Relaxed crystal structures

In5C3 (P-3m1), relaxed in r2SCAN:
{"group": "P-3m1", "cell": {"a": 4.271, "c": 23.204}, "sites": [["In", "2c", 0, 0, 0.3813], ["In", "2d", "1/3", "2/3", 0.1596], ["In", "2d", "1/3", "2/3", 0.3091], ["In", "2d", "1/3", "2/3", 0.4595], ["In", "2d", "1/3", "2/3", 0.7638], ["C", "6g", 0.3333, 0, 0]]}

In5C3 (Pma2), relaxed in r2SCAN:
{"group": "Pma2", "cell": {"a": 4.898, "b": 62.005, "c": 4.269}, "sites": [["In", "2c", 0.25, 0.1181, 0], ["In", "2c", 0.75, 0.1187, 0.5003], ["In", "2c", 0.25, 0.158, 0.5005], ["In", "2c", 0.75, 0.1586, 0.0005], ["In", "2c", 0.25, 0.1971, 0.0007], ["In", "2c", 0.75, 0.1983, 0.5007], ["In", "2c", 0.25, 0.2371, 0.5011], ["In", "2c", 0.75, 0.2392, 0.001], ["In", "2c", 0.25, 0.2769, 0.0011], ["In", "2c", 0.75, 0.2796, 0.5011], ["In", "2c", 0.25, 0.3171, 0.5012], ["In", "2c", 0.75, 0.3206, 0.0011], ["In", "2c", 0.25, 0.3573, 0.0013], ["In", "2c", 0.75, 0.3608, 0.5013], ["In", "2c", 0.25, 0.3974, 0.5014], ["In", "2c", 0.75, 0.401, 0.0013], ["In", "2c", 0.25, 0.4375, 0.0015], ["In", "2c", 0.75, 0.4415, 0.5015], ["In", "2c", 0.25, 0.4773, 0.5014], ["In", "2c", 0.75, 0.4821, 0.0014], ["C", "2c", 0.25, 0, -0.1066], ["C", "2c", 0.25, 0, 0.2265], ["C", "2a", 0, 0, 0.3934], ["C", "2a", 0, 0, 0.7265], ["C", "2c", 0.25, 0.0568, 0.5618], ["C", "2c", 0.25, 0.0568, 0.8949], ["C", "2c", 0.75, 0.0568, 0.5619], ["C", "2c", 0.75, 0.0568, 0.895], ["C", "4d", 0, 0.0568, 1.0619], ["C", "4d", 0, 0.0568, 0.395]]}

In5C3 (P-3m1), relaxed in r2SCAN:
{"group": "P-3m1", "cell": {"a": 3.677, "c": 12.898}, "sites": [["C", "1a", 0, 0, 0], ["In", "2d", "1/3", "2/3", 0.0907], ["C", "2d", "1/3", "2/3", 0.2619], ["In", "2d", "1/3", "2/3", 0.702], ["In", "1b", 0, 0, 0.5]]}

In5C3 (P-3m1), relaxed in r2SCAN:
{"group": "P-3m1", "cell": {"a": 4.902, "c": 65.552}, "sites": [["In", "2d", "1/3", "2/3", 0.4896], ["In", "2c", 0, 0, 0.4692], ["In", "2d", "1/3", "2/3", 0.551], ["In", "2d", "1/3", "2/3", 0.4292], ["In", "2c", 0, 0, 0.4077], ["In", "2d", "1/3", "2/3", 0.612], ["In", "2d", "1/3", "2/3", 0.367], ["In", "2c", 0, 0, 0.3471], ["In", "2d", "1/3", "2/3", 0.6728], ["In", "2d", "1/3", "2/3", 0.3063], ["In", "2c", 0, 0, 0.2855], ["In", "2d", "1/3", "2/3", 0.7349], ["In", "2d", "1/3", "2/3", 0.2452], ["In", "2c", 0, 0, 0.2254], ["In", "2d", "1/3", "2/3", 0.7959], ["In", "2d", "1/3", "2/3", 0.1834], ["In", "2c", 0, 0, 0.1632], ["In", "2d", "1/3", "2/3", 0.8572], ["In", "2d", "1/3", "2/3", 0.1211], ["In", "2c", 0, 0, 0.1082], ["C", "2d", "1/3", "2/3", 0], ["C", "6i", 0.1667, 0.8333, 0], ["C", "2c", 0, 0, 0.0538], ["C", "6i", 0.5, 0.5, 0.0538], ["C", "2d", "1/3", "2/3", 0.0538], ["C", "6i", 0.8333, 0.1667, 0.0538]]}

In5C3 (P-3), relaxed in r2SCAN:
{"group": "P-3", "cell": {"a": 4.251, "c": 109.489}, "sites": [["In", "2d", "1/3", "2/3", 0.4917], ["In", "2c", 0, 0, 0.4752], ["In", "2d", "1/3", "2/3", 0.5413], ["In", "2d", "1/3", "2/3", 0.4422], ["In", "2c", 0, 0, 0.4256], ["In", "2d", "1/3", "2/3", 0.5909], ["In", "2d", "1/3", "2/3", 0.3926], ["In", "2c", 0, 0, 0.3761], ["In", "2d", "1/3", "2/3", 0.6405], ["In", "2d", "1/3", "2/3", 0.3431], ["In", "2c", 0, 0, 0.3266], ["In", "2d", "1/3", "2/3", 0.6899], ["In", "2d", "1/3", "2/3", 0.2935], ["In", "2c", 0, 0, 0.277], ["In", "2d", "1/3", "2/3", 0.7395], ["In", "2d", "1/3", "2/3", 0.2439], ["In", "2c", 0, 0, 0.2276], ["In", "2d", "1/3", "2/3", 0.7889], ["In", "2d", "1/3", "2/3", 0.1944], ["In", "2c", 0, 0, 0.178], ["In", "2d", "1/3", "2/3", 0.8382], ["In", "2d", "1/3", "2/3", 0.1452], ["In", "2c", 0, 0, 0.1287], ["In", "2d", "1/3", "2/3", 0.8868], ["In", "2d", "1/3", "2/3", 0.097], ["C", "6g", 0.3333, 0, 0], ["C", "2c", 0, 0, 0.032], ["C", "2d", "1/3", "2/3", 0.032], ["C", "2d", "1/3", "2/3", 0.968], ["C", "6g", 0.3333, 0, 0.032], ["C", "6g", 0.3333, 0, 0.0641], ["C", "6g", 0.6667, 0, 0.0641]]}

In5C3 (C2), relaxed in r2SCAN:
{"group": "C2", "cell": {"a": 12.248, "b": 4.263, "c": 64.209, "beta": 80.5}, "sites": [["In", "4c", 0.1561, -0.0004, 0.492], ["In", "4c", 0.4672, -0.0004, 0.4762], ["In", "4c", 0.7794, -0.0004, 0.4602], ["In", "4c", 0.0889, -0.0004, 0.4444], ["In", "4c", 0.4002, -0.0004, 0.428], ["In", "4c", 0.7097, -0.0004, 0.4123], ["In", "4c", 0.0223, -0.0004, 0.3961], ["In", "4c", 0.3318, -0.0004, 0.3803], ["In", "4c", 0.646, -0.0004, 0.3641], ["In", "4c", 0.9558, -0.0004, 0.3487], ["In", "4c", 0.2719, -0.0004, 0.332], ["In", "4c", 0.5815, -0.0004, 0.3171], ["In", "4c", 0.8973, -0.0004, 0.3002], ["In", "4c", 0.1995, -0.0003, 0.2848], ["In", "4c", 0.5125, -0.0004, 0.2678], ["In", "4c", 0.8127, -0.0003, 0.2531], ["In", "4c", 0.1184, -0.0003, 0.2346], ["In", "4c", 0.4301, -0.0003, 0.2201], ["In", "4c", 0.7527, -0.0003, 0.2053], ["In", "4c", 0.0615, -0.0002, 0.1881], ["In", "4c", 0.3949, -0.0002, 0.1724], ["In", "4c", 0.714, -0.0001, 0.1597], ["In", "4c", 0.0402, -0.0001, 0.1386], ["In", "4c", 0.372, 0, 0.1242], ["In", "4c", 0.6998, 0, 0.1123], ["C", "2a", 0, 0.0019, 0], ["C", "2a", 0, 0.335, 0], ["C", "4c", 0.2, 0.0019, 0], ["C", "4c", 0.2, 0.335, 0], ["C", "4c", 0.4, 0.0019, 0], ["C", "4c", 0.4, 0.335, 0], ["C", "4c", -0.0485, 0.3357, 0.0558], ["C", "4c", -0.0485, 0.6688, 0.0558], ["C", "4c", 0.1515, 0.3357, 0.0557], ["C", "4c", 0.1515, 0.6689, 0.0557], ["C", "4c", 0.3516, 0.3357, 0.0557], ["C", "4c", 0.3516, 0.6688, 0.0557], ["C", "4c", 0.5515, 0.3357, 0.0558], ["C", "4c", 0.5515, 0.6688, 0.0558], ["C", "4c", 0.7516, 0.3357, 0.0557], ["C", "4c", 0.7516, 0.6688, 0.0557]]}

In5C3 (P2), relaxed in r2SCAN:
{"group": "P2", "cell": {"a": 4.881, "b": 4.246, "c": 64.513, "beta": 87.52}, "sites": [["In", "2e", 0.2106, 0.2917, 0.4802], ["In", "2e", 0.7106, -0.2084, 0.4802], ["In", "2e", 0.3269, -0.2357, 0.4408], ["In", "2e", 0.8269, 0.2643, 0.4408], ["In", "2e", 0.6001, 0.5, 0.3984], ["In", "2e", 1.1001, 0, 0.3984], ["In", "2e", 0.4203, 0.1955, 0.3561], ["In", "2e", 0.9203, 0.6956, 0.3561], ["In", "2e", 0.5211, 0.7043, 0.3172], ["In", "2e", 0.0211, 0.2043, 0.3172], ["In", "2e", 0.454, 0.2175, 0.2777], ["In", "2e", -0.0459, 0.7175, 0.2777], ["In", "2e", 0.702, 0.9442, 0.2349], ["In", "2e", 0.202, 0.4443, 0.2349], ["In", "2e", 0.9647, 0.2103, 0.1933], ["In", "2e", 0.4648, 0.7104, 0.1933], ["In", "2e", 0.7403, 0.4644, 0.1522], ["In", "2e", 0.2403, -0.0355, 0.1522], ["In", "2e", 0.7567, -0.0354, 0.1143], ["In", "2e", 0.2567, 0.4647, 0.1143], ["C", "2e", 0.25, 0.8802, 0], ["C", "2e", 0.25, 0.2133, 0], ["C", "1a", 0, 0.3802, 0], ["C", "1a", 0, 0.7133, 0], ["C", "1c", 0.5, 0.3802, 0], ["C", "1c", 0.5, 0.7133, 0], ["C", "2e", 0.2209, 0.544, 0.0547], ["C", "2e", 0.2209, 0.8771, 0.0547], ["C", "2e", 0.7209, 0.5439, 0.0547], ["C", "2e", 0.7209, 0.877, 0.0547], ["C", "2e", -0.0291, 0.0439, 0.0547], ["C", "2e", -0.0291, 0.3771, 0.0547], ["C", "2e", 0.4709, 0.0439, 0.0547], ["C", "2e", 0.4709, 0.377, 0.0547]]}

In5C3 (P-1), relaxed in r2SCAN:
{"group": "P-1", "cell": {"a": 4.877, "b": 4.243, "c": 65.268, "alpha": 93.32, "beta": 83.96, "gamma": 90.02}, "sites": [["In", "2i", 0.8274, 0.9653, 0.4806], ["In", "2i", 0.3274, 0.4653, 0.4806], ["In", "2i", 0.1945, 0.7549, 0.4388], ["In", "2i", 0.6945, 0.2549, 0.4388], ["In", "2i", 1.0186, 0.4426, 0.3967], ["In", "2i", 0.5185, 0.9426, 0.3967], ["In", "2i", 0.3443, 0.1684, 0.3545], ["In", "2i", 0.8443, 0.6684, 0.3545], ["In", "2i", 0.9861, 1.1179, 0.3157], ["In", "2i", 0.4861, 0.6179, 0.3157], ["In", "2i", -0.0468, 0.5655, 0.2763], ["In", "2i", 0.4532, 0.0655, 0.2763], ["In", "2i", 0.7388, 0.2996, 0.2337], ["In", "2i", 0.2388, 0.7996, 0.2337], ["In", "2i", 0.041, 0.0046, 0.1923], ["In", "2i", 0.541, 0.5046, 0.1923], ["In", "2i", 0.8464, 0.7227, 0.1513], ["In", "2i", 0.3464, 0.2227, 0.1513], ["In", "2i", 0.404, 0.6896, 0.1135], ["In", "2i", 0.904, 0.1894, 0.1135], ["C", "2i", 0, 0.3334, 0], ["C", "2i", 0.5, 0.3334, 0], ["C", "2i", 0.25, 0.1666, 0], ["C", "2i", 0.25, 0.8334, 0], ["C", "2i", -0.0736, 0.7131, 0.0544], ["C", "2i", -0.0736, 0.0463, 0.0544], ["C", "2i", 0.4264, 0.7132, 0.0544], ["C", "2i", 0.4264, 0.0463, 0.0544], ["C", "2i", 0.1764, 0.5463, 0.0544], ["C", "2i", 0.1764, 0.2132, 0.0544], ["C", "2i", 0.6764, 0.5463, 0.0544], ["C", "2i", 0.6764, 0.2132, 0.0544]]}

In5C3 (P21/c), relaxed in r2SCAN:
{"group": "P2_1/c", "cell": {"a": 42.212, "b": 4.278, "c": 7.35, "beta": 89.67}, "sites": [["In", "4e", 0.0198, 0.25, 0.3585], ["In", "4e", 0.0592, 0.75, 0.0756], ["In", "4e", 0.0985, 0.25, 0.2874], ["In", "4e", 0.138, 0.75, 0.9957], ["In", "4e", 0.1784, 0.25, 0.1994], ["In", "4e", 0.2172, 0.75, 0.4191], ["In", "4e", 0.2562, 0.25, 0.1433], ["In", "4e", 0.2933, 0.75, 0.3814], ["In", "4e", 0.3335, 0.25, 0.1271], ["In", "4e", 0.3701, 0.7499, 0.3744], ["C", "4e", 0.4577, 0.1665, 0.4181], ["C", "4e", 0.4577, 0.1665, 0.7514], ["C", "4e", 0.4577, 0.1664, 0.0848], ["C", "4e", 0.4577, 0.6664, 0.2514], ["C", "4e", 0.4577, 0.6665, 0.5848], ["C", "4e", 0.4577, 0.6664, 0.9181]]}
